Relaxed structures: P63/mmc Zr(10-10) on Fd-3m ZrW2(111)

3 cells of Zr(10-10) on 2 of ZrW2(111), with [0001] along [10-1]; the film is strained by +4.6% and −4.0% in the plane and +0.1% along its normal. The learned potential PET-MAD placed the film on the substrate, for up to three pairs of terminations. DFT then relaxed up to 6 Å on each side of the interface, with the rest of the substrate held and the rest of the film rigid, and the same atoms of each slab alone.

The interface (W24Zr42), relaxed in r2SCAN+rVV10:
66
Lattice="5.3788 0 0 0 9.3164 0 0 0 38.4" pbc="T T F"
Zr 2.7 1.557 6.613
Zr 0.011 6.216 6.613
W 0.01 0.001 7.11
W 2.699 4.66 7.11
Zr 0.014 3.105 7.598
Zr 2.703 7.763 7.598
W 1.354 0.778 9.185
W 4.036 0.78 9.189
W 2.696 3.099 9.189
W 1.347 5.438 9.189
W 4.044 5.436 9.185
W 0.006 7.757 9.189
Zr 0.003 3.104 10.847
Zr 2.692 7.763 10.847
W 2.692 1.552 11.387
W 0.002 6.21 11.387
Zr 0 0 11.945
Zr 2.689 4.658 11.945
W 2.691 0.005 13.591
W 1.348 2.332 13.592
W 4.036 2.332 13.591
W 5.378 4.66 13.586
W 1.342 6.993 13.587
W 4.035 6.992 13.586
Zr 2.685 4.66 15.238
Zr 0.002 0.01 15.254
W 0.001 3.11 15.781
W 2.685 7.771 15.77
Zr 5.368 6.218 16.33
Zr 2.698 1.559 16.352
W 0.009 1.552 18.021
W 1.341 3.889 17.992
W 4.024 3.889 17.981
W 2.677 6.211 17.958
W 1.333 8.56 17.996
W 4.04 8.559 17.981
Zr 5.318 6.225 19.534
Zr 2.739 1.567 19.613
Zr 2.632 4.701 20.458
Zr 2.621 7.749 20.516
Zr 0.081 0.004 20.555
Zr 0.083 3.131 20.601
Zr 4.081 6.225 22.609
Zr 3.628 0.135 22.712
Zr 3.621 3.041 22.729
Zr 0.988 1.583 23.423
Zr 1.159 4.704 23.468
Zr 1.126 7.797 23.487
Zr 3.857 1.573 25.338
Zr 3.857 4.678 25.338
Zr 3.857 7.784 25.338
Zr 1.169 0.025 26.332
Zr 1.169 3.13 26.332
Zr 1.169 6.236 26.332
Zr 3.852 0.019 28.136
Zr 3.852 3.124 28.136
Zr 3.852 6.23 28.136
Zr 1.166 1.575 29.115
Zr 1.166 4.68 29.115
Zr 1.166 7.786 29.115
Zr 3.855 1.565 30.831
Zr 3.855 4.67 30.831
Zr 3.855 7.776 30.831
Zr 1.161 0.021 31.777
Zr 1.161 3.127 31.777
Zr 1.161 6.232 31.777

The strained slab of P63/mmc Zr(10-10) alone (Zr30), relaxed in r2SCAN+rVV10:
30
Lattice="5.3788 0 0 0 9.3164 0 0 0 25.6" pbc="T T F"
Zr 3.781 1.568 6.833
Zr 3.781 4.674 6.833
Zr 3.781 7.779 6.833
Zr 1.099 0.015 7.796
Zr 1.099 3.121 7.796
Zr 1.099 6.226 7.796
Zr 3.789 0.014 9.437
Zr 3.789 3.119 9.437
Zr 3.789 6.225 9.437
Zr 1.101 1.568 10.529
Zr 1.101 4.674 10.529
Zr 1.101 7.779 10.529
Zr 3.789 1.565 12.303
Zr 3.789 4.671 12.303
Zr 3.789 7.776 12.303
Zr 1.101 0.018 13.298
Zr 1.101 3.123 13.298
Zr 1.101 6.229 13.298
Zr 3.784 0.012 15.102
Zr 3.784 3.117 15.102
Zr 3.784 6.223 15.102
Zr 1.098 1.567 16.08
Zr 1.098 4.673 16.08
Zr 1.098 7.778 16.08
Zr 3.787 1.558 17.796
Zr 3.787 4.663 17.796
Zr 3.787 7.769 17.796
Zr 1.093 0.014 18.743
Zr 1.093 3.12 18.743
Zr 1.093 6.225 18.743

The interface (W24Zr42), relaxed in r2SCAN+rVV10:
66
Lattice="5.3788 0 0 0 9.3164 0 0 0 40.32" pbc="T T F"
W 0.005 0.005 7.325
W 2.694 4.664 7.325
Zr 0.01 3.108 7.805
Zr 2.699 7.766 7.805
W 1.359 0.78 9.298
W 4.031 0.781 9.301
W 2.696 3.092 9.301
W 1.342 5.44 9.301
W 4.048 5.438 9.298
W 0.006 7.75 9.301
Zr 0.002 3.103 10.954
Zr 2.692 7.762 10.954
W 2.693 1.552 11.512
W 0.003 6.21 11.512
Zr 2.691 4.655 12.046
Zr 0.002 9.313 12.046
W 2.689 0 13.707
W 1.345 2.329 13.707
W 4.034 2.329 13.707
W 0 4.658 13.707
W 1.345 6.987 13.707
W 4.034 6.987 13.707
Zr 5.375 0.007 15.352
Zr 2.689 4.654 15.357
W 0.001 3.103 15.904
W 2.687 7.767 15.886
Zr 5.378 6.207 16.427
Zr 2.684 1.563 16.459
W 5.369 1.56 18.139
W 1.358 3.877 18.14
W 4.031 3.884 18.138
W 2.698 6.198 18.097
W 1.33 8.556 18.083
W 4.027 8.563 18.096
Zr 0.009 6.208 19.544
Zr 2.679 1.583 19.667
Zr 5.299 9.257 20.621
Zr 2.724 4.686 20.701
Zr 2.71 7.784 20.71
Zr 0.024 3.162 20.85
Zr 0.572 6.336 22.234
Zr 1.733 0.97 22.456
Zr 3.604 3.253 23.549
Zr 4.108 0.177 23.659
Zr 3.51 6.383 23.688
Zr 0.957 4.838 24.693
Zr 1.111 7.982 24.712
Zr 0.953 1.791 24.971
Zr 3.688 1.734 26.514
Zr 3.688 4.839 26.514
Zr 3.688 7.945 26.514
Zr 1 0.186 27.509
Zr 1 3.292 27.509
Zr 1 6.397 27.509
Zr 3.683 0.18 29.313
Zr 3.683 3.286 29.313
Zr 3.683 6.391 29.313
Zr 0.997 1.736 30.291
Zr 0.997 4.841 30.291
Zr 0.997 7.947 30.291
Zr 3.686 1.726 32.007
Zr 3.686 4.831 32.007
Zr 3.686 7.937 32.007
Zr 0.992 0.182 32.954
Zr 0.992 3.288 32.954
Zr 0.992 6.393 32.954
